Relaxed crystal structures

Cu2SiO3 (Cmc21), relaxed in B3LYP:
{"group": "Cmc2_1", "cell": {"a": 10.467, "b": 5.783, "c": 5.321}, "sites": [["Cu", "8b", 0.2326, 0.0629, 0], ["Si", "4a", 0, 0.3463, 0.535], ["O", "4a", 0, 0.4487, 0.8222], ["O", "8b", 0.1335, 0.2076, 0.4983]]}

PbCu16Si7O24 (Pm), relaxed in B3LYP:
{"group": "Pm", "cell": {"a": 8.056, "b": 10.608, "c": 7.743, "beta": 92.95}, "sites": [["Pb", "1a", 0.4245, 0, 0.1469], ["Si", "1a", 0.9738, 0, 0.6217], ["Si", "1a", 0.3599, 0, 0.6908], ["Si", "1a", 0.8795, 0, 0.232], ["Si", "1b", 0.6776, 0.5, 0.8191], ["Si", "1b", 0.1599, 0.5, 0.3334], ["Si", "1b", 0.5635, 0.5, 0.4115], ["Si", "1b", 0.071, 0.5, 0.9158], ["O", "1a", 0.6903, 0, 0.2805], ["O", "1a", 0.1566, 0, 0.7253], ["O", "1a", 0.4746, 0, 0.8648], ["O", "1a", 1.0013, 0, 0.4127], ["O", "1b", 0.8799, 0.5, 0.8359], ["O", "1b", 0.3645, 0.5, 0.3514], ["O", "1b", 0.5957, 0.5, 0.6222], ["O", "1b", 0.0883, 0.5, 0.1292], ["O", "2c", 0.2806, 0.193, 0.0951], ["O", "2c", 0.8776, 0.129, 0.6727], ["O", "2c", 0.3847, 0.1318, 0.5815], ["O", "2c", 0.9183, 0.1315, 0.1252], ["O", "2c", 0.6261, 0.3667, 0.9063], ["O", "2c", 0.0973, 0.3745, 0.4279], ["O", "2c", 0.6394, 0.367, 0.3459], ["O", "2c", 0.1485, 0.3668, 0.853], ["Cu", "2c", 0.0657, 0.2236, 0.9854], ["Cu", "2c", 0.532, 0.2328, 0.4646], ["Cu", "2c", 0.2173, 0.2491, 0.3082], ["Cu", "2c", 0.7355, 0.2278, 0.8008], ["Cu", "2c", 0.2767, 0.2678, 0.6999], ["Cu", "2c", 0.7815, 0.2595, 0.2259], ["Cu", "2c", 0.4473, 0.2896, 0.0048], ["Cu", "2c", 0.9627, 0.2659, 0.5464]]}

Cu16SnSi7O24 (Pm), relaxed in B3LYP:
{"group": "Pm", "cell": {"a": 7.908, "b": 10.586, "c": 7.924, "beta": 94.08}, "sites": [["Sn", "1a", 0.4442, 0, 0.1018], ["Si", "1a", 0.9511, 0, 0.6011], ["Si", "1a", 0.3444, 0, 0.678], ["Si", "1a", 0.8612, 0, 0.2111], ["Si", "1b", 0.6951, 0.5, 0.8284], ["Si", "1b", 0.1818, 0.5, 0.3501], ["Si", "1b", 0.5879, 0.5, 0.431], ["Si", "1b", 0.0952, 0.5, 0.9422], ["O", "1a", 0.6582, 0, 0.2438], ["O", "1a", 0.1392, 0, 0.703], ["O", "1a", 0.4604, 0, 0.8566], ["O", "1a", 0.9706, 0, 0.3955], ["O", "1b", 0.8883, 0.5, 0.9149], ["O", "1b", 0.3799, 0.5, 0.428], ["O", "1b", 0.6827, 0.5, 0.6216], ["O", "1b", 0.1643, 0.5, 0.1426], ["O", "2c", 0.339, 0.1632, 0.1349], ["O", "2c", 0.8559, 0.1303, 0.6455], ["O", "2c", 0.3796, 0.1337, 0.5844], ["O", "2c", 0.8989, 0.1315, 0.1136], ["O", "2c", 0.6103, 0.3678, 0.8825], ["O", "2c", 0.0963, 0.3705, 0.411], ["O", "2c", 0.6378, 0.3668, 0.3452], ["O", "2c", 0.1553, 0.366, 0.8653], ["Cu", "2c", 0.0354, 0.2331, 0.9799], ["Cu", "2c", 0.5248, 0.2349, 0.4637], ["Cu", "2c", 0.2102, 0.2432, 0.2914], ["Cu", "2c", 0.7231, 0.2321, 0.7765], ["Cu", "2c", 0.2742, 0.2657, 0.7143], ["Cu", "2c", 0.7778, 0.2645, 0.2202], ["Cu", "2c", 0.4694, 0.2802, 0.0187], ["Cu", "2c", 0.963, 0.2665, 0.5367]]}

Cu16SnSi7O24 (P1), relaxed in B3LYP:
{"group": "P1", "cell": {"a": 6.021, "b": 7.917, "c": 14.866, "alpha": 93.78, "beta": 88.24, "gamma": 110.75}, "sites": [["Sn", "1a", 0.0713, 0.4407, 0.9475], ["Si", "1a", 0.8024, 0.9447, 0.2101], ["Si", "1a", 0.5428, 0.4457, 0.4547], ["Si", "1a", 0.2812, 0.9479, 0.6957], ["Si", "1a", 0.8402, 0.3405, 0.163], ["Si", "1a", 0.5976, 0.8467, 0.4079], ["Si", "1a", 0.3422, 0.3488, 0.6523], ["Si", "1a", 0.1112, 0.857, 0.8938], ["O", "1a", 0.132, 0.6553, 0.878], ["O", "1a", 0.8475, 0.1351, 0.1631], ["O", "1a", 0.5928, 0.6381, 0.4082], ["O", "1a", 0.3363, 0.1392, 0.6475], ["O", "1a", 0.9383, 0.4394, 0.0693], ["O", "1a", 0.7, 0.9428, 0.3135], ["O", "1a", 0.4414, 0.4481, 0.5584], ["O", "1a", 0.194, 0.9652, 0.8008], ["O", "1a", 0.3834, 0.4336, 0.9704], ["O", "1a", 0.0591, 0.9222, 0.2166], ["O", "1a", 0.7975, 0.4205, 0.4627], ["O", "1a", 0.5261, 0.9084, 0.6983], ["O", "1a", 0.8278, 0.2388, 0.8852], ["O", "1a", 0.5908, 0.7914, 0.1538], ["O", "1a", 0.3327, 0.292, 0.3979], ["O", "1a", 0.0667, 0.7922, 0.642], ["O", "1a", 0.0291, 0.4552, 0.2406], ["O", "1a", 0.7866, 0.9606, 0.4851], ["O", "1a", 0.5296, 0.4569, 0.7312], ["O", "1a", 0.298, 0.9649, 0.9734], ["O", "1a", 0.5587, 0.3139, 0.1703], ["O", "1a", 0.3216, 0.8316, 0.4167], ["O", "1a", 0.0671, 0.3342, 0.664], ["O", "1a", 0.8313, 0.8241, 0.9114], ["Cu", "1a", 0.3977, 0.1369, 0.0733], ["Cu", "1a", 0.1448, 0.6477, 0.3276], ["Cu", "1a", 0.891, 0.1518, 0.5739], ["Cu", "1a", 0.6509, 0.6444, 0.8212], ["Cu", "1a", 0.5881, 0.9118, 0.9512], ["Cu", "1a", 0.3205, 0.406, 0.2113], ["Cu", "1a", 0.0785, 0.915, 0.4588], ["Cu", "1a", 0.821, 0.4124, 0.7062], ["Cu", "1a", 0.5744, 0.3189, 0.9155], ["Cu", "1a", 0.3014, 0.8392, 0.1751], ["Cu", "1a", 0.0421, 0.3393, 0.4207], ["Cu", "1a", 0.7745, 0.831, 0.6617], ["Cu", "1a", 0.7215, 0.0788, 0.7854], ["Cu", "1a", 0.5184, 0.6153, 0.0609], ["Cu", "1a", 0.2337, 0.1055, 0.3067], ["Cu", "1a", 0.9721, 0.6039, 0.5517]]}

Cu16RuSi7O24 (P1), relaxed in B3LYP:
{"group": "P1", "cell": {"a": 5.978, "b": 8.042, "c": 15.056, "alpha": 95.17, "beta": 88.69, "gamma": 110.58}, "sites": [["Ru", "1a", 0.0423, 0.4351, 0.9607], ["Si", "1a", 0.7772, 0.9486, 0.22], ["Si", "1a", 0.5337, 0.4356, 0.4628], ["Si", "1a", 0.2951, 0.9323, 0.7016], ["Si", "1a", 0.8346, 0.3243, 0.163], ["Si", "1a", 0.5784, 0.8303, 0.4131], ["Si", "1a", 0.3455, 0.3252, 0.6593], ["Si", "1a", 0.1119, 0.84, 0.8958], ["O", "1a", 0.1206, 0.6381, 0.8863], ["O", "1a", 0.7795, 0.1523, 0.2223], ["O", "1a", 0.5544, 0.6333, 0.4391], ["O", "1a", 0.3438, 0.1212, 0.6588], ["O", "1a", 0.9355, 0.2906, 0.0633], ["O", "1a", 0.6847, 0.8603, 0.3128], ["O", "1a", 0.4405, 0.4059, 0.5647], ["O", "1a", 0.1979, 0.9408, 0.8038], ["O", "1a", 0.3596, 0.4603, 0.9755], ["O", "1a", 0.051, 0.9591, 0.2064], ["O", "1a", 0.801, 0.4276, 0.4591], ["O", "1a", 0.5507, 0.9054, 0.7083], ["O", "1a", 0.808, 0.2818, 0.884], ["O", "1a", 0.5824, 0.8356, 0.1438], ["O", "1a", 0.3299, 0.2941, 0.3974], ["O", "1a", 0.084, 0.7795, 0.6437], ["O", "1a", 0.0493, 0.4862, 0.2167], ["O", "1a", 0.7806, 0.9721, 0.4793], ["O", "1a", 0.5373, 0.4436, 0.7359], ["O", "1a", 0.3037, 0.9591, 0.9732], ["O", "1a", 0.577, 0.3475, 0.1488], ["O", "1a", 0.3086, 0.8343, 0.4096], ["O", "1a", 0.0691, 0.3126, 0.6694], ["O", "1a", 0.8328, 0.8224, 0.9095], ["Cu", "1a", 0.4051, 0.1547, 0.0604], ["Cu", "1a", 0.1448, 0.6559, 0.3152], ["Cu", "1a", 0.8916, 0.1428, 0.5757], ["Cu", "1a", 0.6514, 0.6403, 0.8206], ["Cu", "1a", 0.595, 0.9121, 0.9494], ["Cu", "1a", 0.3326, 0.4259, 0.1938], ["Cu", "1a", 0.0698, 0.9203, 0.4531], ["Cu", "1a", 0.8332, 0.4037, 0.7101], ["Cu", "1a", 0.5648, 0.3589, 0.9224], ["Cu", "1a", 0.2899, 0.8748, 0.1673], ["Cu", "1a", 0.0412, 0.3432, 0.4188], ["Cu", "1a", 0.7946, 0.8263, 0.6664], ["Cu", "1a", 0.7271, 0.0882, 0.7981], ["Cu", "1a", 0.4812, 0.6436, 0.061], ["Cu", "1a", 0.2311, 0.1298, 0.2987], ["Cu", "1a", 0.9796, 0.6039, 0.5494]]}

Cu16OsSi7O24 (Pm), relaxed in B3LYP:
{"group": "Pm", "cell": {"a": 8.007, "b": 10.494, "c": 7.931, "beta": 93.88}, "sites": [["Os", "1a", 0.4569, 0, 0.1287], ["Si", "1a", 0.9498, 0, 0.5968], ["Si", "1a", 0.3374, 0, 0.695], ["Si", "1a", 0.8624, 0, 0.2115], ["Si", "1b", 0.6986, 0.5, 0.8323], ["Si", "1b", 0.188, 0.5, 0.3472], ["Si", "1b", 0.5871, 0.5, 0.4357], ["Si", "1b", 0.0936, 0.5, 0.9428], ["O", "1a", 0.6605, 0, 0.2579], ["O", "1a", 0.1318, 0, 0.7005], ["O", "1a", 0.4273, 0, 0.8813], ["O", "1a", 0.9734, 0, 0.3918], ["O", "1b", 0.8887, 0.5, 0.9207], ["O", "1b", 0.3816, 0.5, 0.4302], ["O", "1b", 0.6829, 0.5, 0.6253], ["O", "1b", 0.1715, 0.5, 0.1398], ["O", "2c", 0.3423, 0.1575, 0.1231], ["O", "2c", 0.8543, 0.1317, 0.6369], ["O", "2c", 0.3816, 0.1327, 0.5985], ["O", "2c", 0.8917, 0.1324, 0.1126], ["O", "2c", 0.6166, 0.366, 0.886], ["O", "2c", 0.1048, 0.3675, 0.4041], ["O", "2c", 0.6351, 0.3648, 0.3512], ["O", "2c", 0.1486, 0.3648, 0.8635], ["Cu", "2c", 0.0295, 0.2323, 0.9789], ["Cu", "2c", 0.5214, 0.2334, 0.4725], ["Cu", "2c", 0.2208, 0.2399, 0.2833], ["Cu", "2c", 0.727, 0.2318, 0.7736], ["Cu", "2c", 0.2724, 0.265, 0.7198], ["Cu", "2c", 0.7733, 0.2656, 0.2224], ["Cu", "2c", 0.4749, 0.2688, 0.008], ["Cu", "2c", 0.9675, 0.2668, 0.5296]]}

Cu15Si8O24I (P1), relaxed in B3LYP:
{"group": "P1", "cell": {"a": 5.996, "b": 7.983, "c": 14.901, "alpha": 93.57, "beta": 88.54, "gamma": 110.56}, "sites": [["Si", "1a", 0.0713, 0.4407, 0.9475], ["Si", "1a", 0.8134, 0.9472, 0.2053], ["Si", "1a", 0.5788, 0.4201, 0.4494], ["Si", "1a", 0.316, 0.9412, 0.7113], ["Si", "1a", 0.8581, 0.3485, 0.1492], ["Si", "1a", 0.6081, 0.8138, 0.4035], ["Si", "1a", 0.3663, 0.3323, 0.6503], ["Si", "1a", 0.1042, 0.8448, 0.9083], ["O", "1a", 0.1039, 0.6411, 0.9161], ["O", "1a", 0.8392, 0.1485, 0.1771], ["O", "1a", 0.5927, 0.6043, 0.4042], ["O", "1a", 0.3673, 0.1311, 0.6653], ["O", "1a", 0.9518, 0.3926, 0.0464], ["O", "1a", 0.7114, 0.8976, 0.3069], ["O", "1a", 0.4601, 0.3969, 0.5495], ["O", "1a", 0.2103, 0.9365, 0.8138], ["O", "1a", 0.3404, 0.4366, 0.9536], ["O", "1a", 0.0859, 0.9476, 0.2062], ["O", "1a", 0.8609, 0.4479, 0.4715], ["O", "1a", 0.5703, 0.914, 0.7189], ["O", "1a", 0.8734, 0.3047, 0.8792], ["O", "1a", 0.6165, 0.8086, 0.1368], ["O", "1a", 0.4842, 0.2486, 0.3814], ["O", "1a", 0.1059, 0.7916, 0.6541], ["O", "1a", 0.0634, 0.4966, 0.2098], ["O", "1a", 0.7926, 0.9186, 0.4838], ["O", "1a", 0.5614, 0.4642, 0.7214], ["O", "1a", 0.294, 0.964, 0.9842], ["O", "1a", 0.5862, 0.3479, 0.1522], ["O", "1a", 0.3361, 0.811, 0.4103], ["O", "1a", 0.0877, 0.3151, 0.6557], ["O", "1a", 0.8246, 0.8261, 0.9118], ["Cu", "1a", 0.4107, 0.162, 0.0658], ["Cu", "1a", 0.1668, 0.6561, 0.3113], ["Cu", "1a", 0.9127, 0.1196, 0.5694], ["Cu", "1a", 0.6599, 0.6438, 0.8172], ["Cu", "1a", 0.5879, 0.9181, 0.9547], ["Cu", "1a", 0.348, 0.4379, 0.191], ["Cu", "1a", 0.0893, 0.8856, 0.4546], ["Cu", "1a", 0.8494, 0.4053, 0.6986], ["Cu", "1a", 0.5793, 0.3491, 0.909], ["Cu", "1a", 0.3218, 0.855, 0.1618], ["I", "1a", 0.0445, 0.3045, 0.398], ["Cu", "1a", 0.8157, 0.839, 0.6737], ["Cu", "1a", 0.7557, 0.1037, 0.8009], ["Cu", "1a", 0.5106, 0.6213, 0.0452], ["Cu", "1a", 0.2801, 0.1084, 0.297], ["Cu", "1a", 1.0176, 0.6185, 0.562]]}

Cu12SnSi5O18 (P1), relaxed in B3LYP:
{"group": "P1", "cell": {"a": 6.037, "b": 7.936, "c": 12.321, "alpha": 104.86, "beta": 102.93, "gamma": 110.67}, "sites": [["Sn", "1a", 0.0176, 0.4057, 0.9294], ["Si", "1a", 0.0064, 0.0854, 0.2781], ["Si", "1a", 0.9792, 0.7451, 0.5964], ["Si", "1a", 0, 0.4489, 0.2153], ["Si", "1a", 0.999, 0.1168, 0.5395], ["Si", "1a", 0.0059, 0.7865, 0.8592], ["O", "1a", 0.0095, 0.5741, 0.8377], ["O", "1a", 0.0066, 0.2436, 0.2154], ["O", "1a", 0.9869, 0.904, 0.5326], ["O", "1a", 0.0033, 0.4841, 0.0907], ["O", "1a", 0.0103, 0.1561, 0.4161], ["O", "1a", 0.9973, 0.8332, 0.7361], ["O", "1a", 0.3521, 0.4144, 0.9609], ["O", "1a", 0.2664, 0.0635, 0.286], ["O", "1a", 0.2254, 0.7064, 0.5997], ["O", "1a", 0.7113, 0.164, 0.8461], ["O", "1a", 0.7384, 0.8955, 0.2042], ["O", "1a", 0.7113, 0.5545, 0.5255], ["O", "1a", 0.2667, 0.615, 0.3178], ["O", "1a", 0.2643, 0.2762, 0.645], ["O", "1a", 0.272, 0.9464, 0.965], ["O", "1a", 0.727, 0.4278, 0.2255], ["O", "1a", 0.7341, 0.1093, 0.5526], ["O", "1a", 0.7441, 0.7661, 0.8823], ["Cu", "1a", 0.4703, 0.1861, 0.0966], ["Cu", "1a", 0.4674, 0.8659, 0.4339], ["Cu", "1a", 0.4749, 0.5254, 0.7628], ["Cu", "1a", 0.539, 0.8786, 0.9347], ["Cu", "1a", 0.5278, 0.5458, 0.2787], ["Cu", "1a", 0.53, 0.215, 0.6099], ["Cu", "1a", 0.489, 0.264, 0.8876], ["Cu", "1a", 0.4701, 0.956, 0.2318], ["Cu", "1a", 0.4387, 0.6061, 0.5513], ["Cu", "1a", 0.5069, 0.9353, 0.715], ["Cu", "1a", 0.5753, 0.6568, 0.0811], ["Cu", "1a", 0.53, 0.3064, 0.4052]]}

Cu12SnSi5O18 (P1), relaxed in B3LYP:
{"group": "P1", "cell": {"a": 6.04, "b": 7.936, "c": 24.614, "alpha": 104.99, "beta": 103.17, "gamma": 110.34}, "sites": [["Sn", "1a", 0.0123, 0.4037, 0.9618], ["Sn", "1a", 0.9973, 0.1264, 0.2737], ["Si", "1a", 0.0077, 0.0909, 0.1354], ["Si", "1a", 0.0172, 0.7332, 0.3085], ["Si", "1a", 0.0088, 0.4167, 0.4718], ["Si", "1a", -0.0053, 0.0814, 0.635], ["Si", "1a", 0.9728, 0.742, 0.7949], ["Si", "1a", -0.0098, 0.4347, 0.1018], ["Si", "1a", 0.0305, 0.7952, 0.4431], ["Si", "1a", 0.0054, 0.4533, 0.6046], ["Si", "1a", -0.0081, 0.1138, 0.7666], ["Si", "1a", -0.0021, 0.78, 0.926], ["O", "1a", 0.0001, 0.5668, 0.9143], ["O", "1a", -0.006, 0.2235, 0.0946], ["O", "1a", 0.0061, 0.8824, 0.2742], ["O", "1a", 0.0188, 0.5877, 0.4453], ["O", "1a", 0.0004, 0.2466, 0.6062], ["O", "1a", 0.9803, 0.9013, 0.7633], ["O", "1a", -0.0052, 0.4889, 0.0423], ["O", "1a", 1.0164, 0.1979, 0.2033], ["O", "1a", 0.0236, 0.8106, 0.3778], ["O", "1a", 0.0019, 0.4742, 0.54], ["O", "1a", -0.0041, 0.1483, 0.704], ["O", "1a", -0.0113, 0.8287, 0.8648], ["O", "1a", 0.3498, 0.4177, 0.98], ["O", "1a", 0.2706, 0.0698, 0.1439], ["O", "1a", 0.2861, 0.7217, 0.3149], ["O", "1a", 0.2724, 0.3987, 0.4772], ["O", "1a", 0.2559, 0.0607, 0.6396], ["O", "1a", 0.2205, 0.7046, 0.7971], ["O", "1a", 0.7044, 0.1634, 0.9211], ["O", "1a", 0.7437, 0.895, 0.1049], ["O", "1a", 0.7528, 0.5378, 0.2729], ["O", "1a", 0.7428, 0.2291, 0.4298], ["O", "1a", 0.7276, 0.8925, 0.5957], ["O", "1a", 0.705, 0.5522, 0.7587], ["O", "1a", 0.2565, 0.5886, 0.1553], ["O", "1a", 0.3036, 0.3158, 0.341], ["O", "1a", 0.2983, 0.9627, 0.4925], ["O", "1a", 0.2726, 0.6205, 0.6545], ["O", "1a", 0.2579, 0.2736, 0.8189], ["O", "1a", 0.2639, 0.9372, 0.9793], ["O", "1a", 0.7217, 0.4128, 0.1096], ["O", "1a", 0.6586, 0.0775, 0.2734], ["O", "1a", 0.7796, 0.8063, 0.4531], ["O", "1a", 0.745, 0.4519, 0.6122], ["O", "1a", 0.7307, 0.1096, 0.7746], ["O", "1a", 0.7378, 0.7609, 0.938], ["Cu", "1a", 0.4618, 0.1739, 0.0455], ["Cu", "1a", 0.4323, 0.8336, 0.214], ["Cu", "1a", 0.5035, 0.5702, 0.3956], ["Cu", "1a", 0.4824, 0.2117, 0.5519], ["Cu", "1a", 0.4648, 0.8689, 0.7144], ["Cu", "1a", 0.4681, 0.5213, 0.8784], ["Cu", "1a", 0.5324, 0.8719, 0.9647], ["Cu", "1a", 0.5218, 0.5259, 0.1378], ["Cu", "1a", 0.5241, 0.2254, 0.3134], ["Cu", "1a", 0.5676, 0.9075, 0.478], ["Cu", "1a", 0.5381, 0.5588, 0.6381], ["Cu", "1a", 0.5241, 0.2137, 0.8021], ["Cu", "1a", 0.4854, 0.2657, 0.9432], ["Cu", "1a", 0.4743, 0.9576, 0.1182], ["Cu", "1a", 0.4883, 0.6112, 0.2864], ["Cu", "1a", 0.4752, 0.292, 0.447], ["Cu", "1a", 0.4619, 0.9554, 0.6119], ["Cu", "1a", 0.4343, 0.6053, 0.7726], ["Cu", "1a", 0.4997, 0.9343, 0.8554], ["Cu", "1a", 0.5736, 0.6588, 0.0414], ["Cu", "1a", 0.54, 0.3061, 0.2065], ["Cu", "1a", 0.546, 0.973, 0.3729], ["Cu", "1a", 0.5351, 0.6426, 0.5362], ["Cu", "1a", 0.5189, 0.3032, 0.6989]]}

Cu12SnSi5O18 (P1), no spin, relaxed in B3LYP:
{"group": "P1", "cell": {"a": 6.031, "b": 7.948, "c": 24.6, "alpha": 104.87, "beta": 103.36, "gamma": 110.27}, "sites": [["Si", "1a", 0.0123, 0.4037, 0.9618], ["Sn", "1a", 0.9937, 0.1084, 0.2625], ["Si", "1a", 0.0008, 0.0749, 0.1242], ["Si", "1a", 0.0167, 0.7199, 0.2971], ["Si", "1a", 0.009, 0.4104, 0.4609], ["Si", "1a", 0.0265, 0.0544, 0.6348], ["Si", "1a", 1.0207, 0.7384, 0.7989], ["Si", "1a", 0.0027, 0.4266, 0.0912], ["Si", "1a", 0.0258, 0.7697, 0.429], ["Sn", "1a", 0.005, 0.4483, 0.6007], ["Si", "1a", 0.0411, 0.1151, 0.7697], ["Si", "1a", 0.0171, 0.7715, 0.9311], ["O", "1a", 0.013, 0.564, 0.9311], ["O", "1a", -0.0054, 0.2133, 0.0849], ["O", "1a", 0.004, 0.8631, 0.2605], ["O", "1a", 0.0109, 0.5555, 0.4237], ["O", "1a", 0.0159, 0.2051, 0.6011], ["O", "1a", 1.0297, 0.9079, 0.7718], ["O", "1a", 0.0076, 0.4723, 0.0303], ["O", "1a", 1.0039, 0.1795, 0.1918], ["O", "1a", 0.0197, 0.804, 0.366], ["O", "1a", 0.0066, 0.5099, 0.5282], ["O", "1a", 0.0318, 0.1293, 0.7041], ["O", "1a", 0.0139, 0.7975, 0.8672], ["O", "1a", 0.2802, 0.3904, 0.969], ["O", "1a", 0.2663, 0.0559, 0.1345], ["O", "1a", 0.289, 0.7115, 0.306], ["O", "1a", 0.2738, 0.3901, 0.4715], ["O", "1a", 0.2963, 0.0438, 0.6413], ["O", "1a", 0.2856, 0.7211, 0.8048], ["O", "1a", 0.746, 0.2132, 0.9231], ["O", "1a", 0.7365, 0.8789, 0.0916], ["O", "1a", 0.7522, 0.5239, 0.2625], ["O", "1a", 0.744, 0.2153, 0.4256], ["O", "1a", 0.7614, 0.8597, 0.5984], ["O", "1a", 0.7545, 0.5506, 0.7572], ["O", "1a", 0.2693, 0.5805, 0.1443], ["O", "1a", 0.298, 0.2946, 0.3306], ["O", "1a", 0.2945, 0.9263, 0.4806], ["O", "1a", 0.3107, 0.6415, 0.6674], ["O", "1a", 0.3093, 0.2824, 0.819], ["O", "1a", 0.2842, 0.9358, 0.9818], ["O", "1a", 0.7432, 0.4206, 0.1008], ["O", "1a", 0.6593, 0.0616, 0.2655], ["O", "1a", 0.7794, 0.7789, 0.4424], ["O", "1a", 0.6716, 0.4033, 0.6042], ["O", "1a", 0.7913, 0.1272, 0.7801], ["O", "1a", 0.7566, 0.7685, 0.9393], ["Cu", "1a", 0.4762, 0.1821, 0.0412], ["Cu", "1a", 0.4344, 0.8214, 0.2047], ["Cu", "1a", 0.4992, 0.546, 0.3854], ["Cu", "1a", 0.4503, 0.1649, 0.5422], ["Cu", "1a", 0.5127, 0.8933, 0.7229], ["Cu", "1a", 0.4932, 0.5295, 0.8789], ["Cu", "1a", 0.5513, 0.8758, 0.9658], ["Cu", "1a", 0.5392, 0.5248, 0.1293], ["Cu", "1a", 0.5222, 0.2082, 0.3042], ["Cu", "1a", 0.5683, 0.8769, 0.4685], ["Cu", "1a", 0.5337, 0.5529, 0.6412], ["Cu", "1a", 0.5796, 0.2285, 0.8049], ["Cu", "1a", 0.4817, 0.2796, 0.9406], ["Cu", "1a", 0.4704, 0.9446, 0.1077], ["Cu", "1a", 0.4894, 0.5989, 0.2775], ["Cu", "1a", 0.4771, 0.2807, 0.4426], ["Cu", "1a", 0.4982, 0.9334, 0.613], ["Cu", "1a", 0.4877, 0.6141, 0.7746], ["Cu", "1a", 0.5494, 0.9644, 0.8638], ["Cu", "1a", 0.5406, 0.6337, 0.0299], ["Cu", "1a", 0.5353, 0.292, 0.1967], ["Cu", "1a", 0.5471, 0.9632, 0.3656], ["Cu", "1a", 0.5441, 0.6268, 0.5328], ["Cu", "1a", 0.5571, 0.2952, 0.6997]]}

Cu16PtSi7O24 (Pm), relaxed in B3LYP:
{"group": "Pm", "cell": {"a": 8.058, "b": 10.547, "c": 8.034, "beta": 92.61}, "sites": [["Pt", "1a", 0.4045, 0, 0.1], ["Si", "1a", 0.945, 0, 0.5611], ["Si", "1a", 0.3118, 0, 0.7048], ["Si", "1a", 0.798, 0, 0.1931], ["Si", "1b", 0.7085, 0.5, 0.8164], ["Si", "1b", 0.19, 0.5, 0.35], ["Si", "1b", 0.5833, 0.5, 0.4377], ["Si", "1b", 0.0891, 0.5, 0.953], ["O", "1a", 0.6073, 0, 0.2562], ["O", "1a", 0.1449, 0, 0.5843], ["O", "1a", 0.2491, 0, 0.8962], ["O", "1a", 0.9171, 0, 0.3611], ["O", "1b", 0.8859, 0.5, 0.9237], ["O", "1b", 0.3782, 0.5, 0.4393], ["O", "1b", 0.699, 0.5, 0.6124], ["O", "1b", 0.1718, 0.5, 0.1444], ["O", "2c", 0.377, 0.1792, 0.1288], ["O", "2c", 0.8729, 0.1302, 0.6369], ["O", "2c", 0.4102, 0.1323, 0.6616], ["O", "2c", 0.8415, 0.1317, 0.0935], ["O", "2c", 0.6206, 0.3674, 0.8602], ["O", "2c", 0.1074, 0.3663, 0.4004], ["O", "2c", 0.6209, 0.3621, 0.3565], ["O", "2c", 0.1385, 0.3624, 0.8773], ["Cu", "2c", 0.0061, 0.2284, 0.9842], ["Cu", "2c", 0.5133, 0.2276, 0.4897], ["Cu", "2c", 0.2298, 0.2479, 0.2716], ["Cu", "2c", 0.7332, 0.2304, 0.7579], ["Cu", "2c", 0.2814, 0.2613, 0.7602], ["Cu", "2c", 0.7451, 0.2612, 0.221], ["Cu", "2c", 0.4966, 0.2829, 0.0066], ["Cu", "2c", 0.9819, 0.2641, 0.5305]]}
